Relaxed structures: P6/mmm SrPd5(0001) on Fd-3m LaRu2(111)

1 cell of SrPd5(0001) on 1 of LaRu2(111), with [2-1-10] along [10-1]; the film is strained by +0.5% and +0.5% in the plane and −0.2% along its normal. The learned potential PET-MAD placed the film on the substrate, for up to three pairs of terminations. DFT then relaxed up to 6 Å on each side of the interface, with the rest of the substrate held and the rest of the film rigid, and the same atoms of each slab alone.

The interface (6 La, 15 Pd, 12 Ru and 3 Sr atoms), relaxed in r2SCAN+rVV10:
36
Lattice="5.4147 0 0 -2.7073 4.6892 0 0 0 38.4" pbc="T T F"
La 2.704 4.685 6.609
Ru 2.702 0.001 8.121
Ru 1.372 2.322 8.117
Ru 4.055 2.333 8.121
La 2.695 4.685 9.863
Ru -0.011 3.122 10.305
La 2.7 1.561 10.942
Ru 0 1.563 12.579
Ru -1.354 3.908 12.579
Ru 1.354 3.908 12.579
La 2.7 1.576 14.278
Ru 5.396 0.02 14.656
La -0.033 3.161 15.422
Ru 4.217 0.719 17.06
Ru 1.251 0.774 17.063
Ru 2.689 3.264 17.061
Ru 2.746 1.575 18.739
La 0.028 3.147 19.137
Pd 1.383 0.794 20.859
Pd 4.106 0.795 20.853
Pd 2.746 3.154 20.858
Pd 0.023 0.028 23.075
Pd 2.747 1.582 23.076
Sr 0.031 3.149 23.233
Pd 1.384 0.807 25.271
Pd 4.091 0.805 25.275
Pd 2.736 3.149 25.27
Pd 0.032 0.022 27.444
Pd 2.741 1.587 27.443
Sr 0.031 3.148 27.363
Pd 1.388 0.803 29.608
Pd 4.093 0.804 29.609
Pd 2.74 3.15 29.609
Sr 0.031 3.151 31.498
Pd 0.034 0.028 31.81
Pd 2.74 1.589 31.809

The strained slab of P6/mmm SrPd5(0001) alone (15 Pd and 3 Sr atoms), relaxed in r2SCAN+rVV10:
18
Lattice="5.4147 0 0 -2.7073 4.6892 0 0 0 24" pbc="T T F"
Pd 1.374 0.819 6.588
Pd 4.081 0.819 6.59
Pd 2.727 3.163 6.588
Sr 0.02 3.162 8.586
Pd 0.022 0.035 8.757
Pd 2.724 1.6 8.757
Pd 1.373 0.818 10.902
Pd 4.08 0.817 10.9
Pd 2.727 3.162 10.901
Sr 0.018 3.16 12.991
Pd 0.019 0.034 13.072
Pd 2.727 1.599 13.071
Pd 1.375 0.816 15.236
Pd 4.08 0.816 15.237
Pd 2.727 3.162 15.237
Sr 0.018 3.163 17.126
Pd 0.021 0.04 17.438
Pd 2.727 1.601 17.437

The interface (6 La, 15 Pd, 12 Ru and 3 Sr atoms), relaxed in r2SCAN+rVV10:
36
Lattice="5.4147 0 0 -2.7073 4.6892 0 0 0 38.4" pbc="T T F"
La 2.712 1.558 7.052
Ru 0.021 3.115 7.079
Ru -0.003 1.444 8.826
Ru -1.438 3.952 8.833
Ru 1.453 3.965 8.833
La 2.705 1.56 10.509
Ru 2.707 4.682 11.205
La -0.001 3.12 11.598
Ru 1.354 0.781 13.322
Ru 4.061 0.781 13.322
Ru 2.707 3.126 13.322
La 0.006 3.148 14.899
Ru 2.742 1.612 15.612
La 0.15 0.103 16.052
Ru 3.158 0.107 17.634
Ru 1.674 2.681 17.635
Ru -1.229 2.397 18.039
La 0.846 0.459 19.397
Pd 2.31 2.83 20.332
Pd 3.644 0.54 20.351
Pd -0.351 2.898 20.484
Pd 3.721 2.124 22.638
Pd 1.155 3.738 22.623
Sr 1.084 0.588 23.057
Pd -0.278 2.935 24.848
Pd 3.786 0.585 24.872
Pd 2.426 2.925 24.879
Sr 1.072 0.583 26.97
Pd 3.781 2.147 27.051
Pd 1.075 3.711 27.05
Pd 3.782 0.585 29.215
Pd -0.278 2.928 29.215
Pd 2.427 2.928 29.216
Sr 1.073 0.586 31.105
Pd 3.783 2.152 31.416
Pd 1.074 3.714 31.415

The interface (6 La, 15 Pd, 12 Ru and 3 Sr atoms), relaxed in r2SCAN+rVV10:
36
Lattice="5.4147 0 0 -2.7073 4.6892 0 0 0 38.4" pbc="T T F"
La 2.712 1.558 7.047
Ru 0.021 3.115 7.074
Ru -0.003 1.444 8.822
Ru -1.438 3.952 8.828
Ru 1.453 3.965 8.828
La 2.705 1.56 10.504
Ru 2.707 4.682 11.2
La -0.001 3.12 11.593
Ru 1.354 0.781 13.317
Ru 4.061 0.781 13.317
Ru 2.707 3.126 13.317
La -0.1 3.157 14.882
Ru 2.544 1.618 15.556
La 2.563 4.68 16.157
Ru 1.446 2.139 17.68
Ru -1.198 2.413 17.73
Ru -0.088 4.6 17.819
La -2.666 4.64 19.798
Pd 2.798 1.661 19.927
Pd 0.11 2.965 19.966
Pd -1.278 2.304 22.257
Pd 1.435 2.313 22.265
Sr 0.062 4.655 22.519
Pd -2.641 4.657 22.795
Pd 0.085 1.82 24.715
Pd 2.804 2.815 24.715
Sr 0.098 4.665 25.66
Pd -1.262 2.324 27.074
Pd 1.448 2.321 27.075
Pd -2.615 4.669 27.075
Pd 0.094 1.547 29.228
Pd 2.804 3.109 29.227
Sr 0.095 4.673 29.33
Pd -1.264 2.327 31.414
Pd 1.445 2.325 31.412
Pd -2.614 4.672 31.413

The strained slab of P6/mmm SrPd5(0001) alone (15 Pd and 3 Sr atoms), relaxed in r2SCAN+rVV10:
18
Lattice="5.4147 0 0 -2.7073 4.6892 0 0 0 24" pbc="T T F"
Pd 0.082 1.55 6.545
Pd 2.782 3.118 6.545
Sr 0.078 4.678 6.882
Pd -1.276 2.333 8.761
Pd 1.431 2.333 8.764
Pd -2.629 4.678 8.764
Pd 0.075 1.553 10.93
Pd 2.788 3.112 10.929
Sr 0.078 4.677 11.009
Pd -1.277 2.332 13.097
Pd 1.433 2.329 13.098
Pd -2.63 4.677 13.098
Pd 0.08 1.555 15.251
Pd 2.79 3.117 15.251
Sr 0.08 4.681 15.353
Pd -1.278 2.335 17.437
Pd 1.431 2.333 17.435
Pd -2.628 4.68 17.437
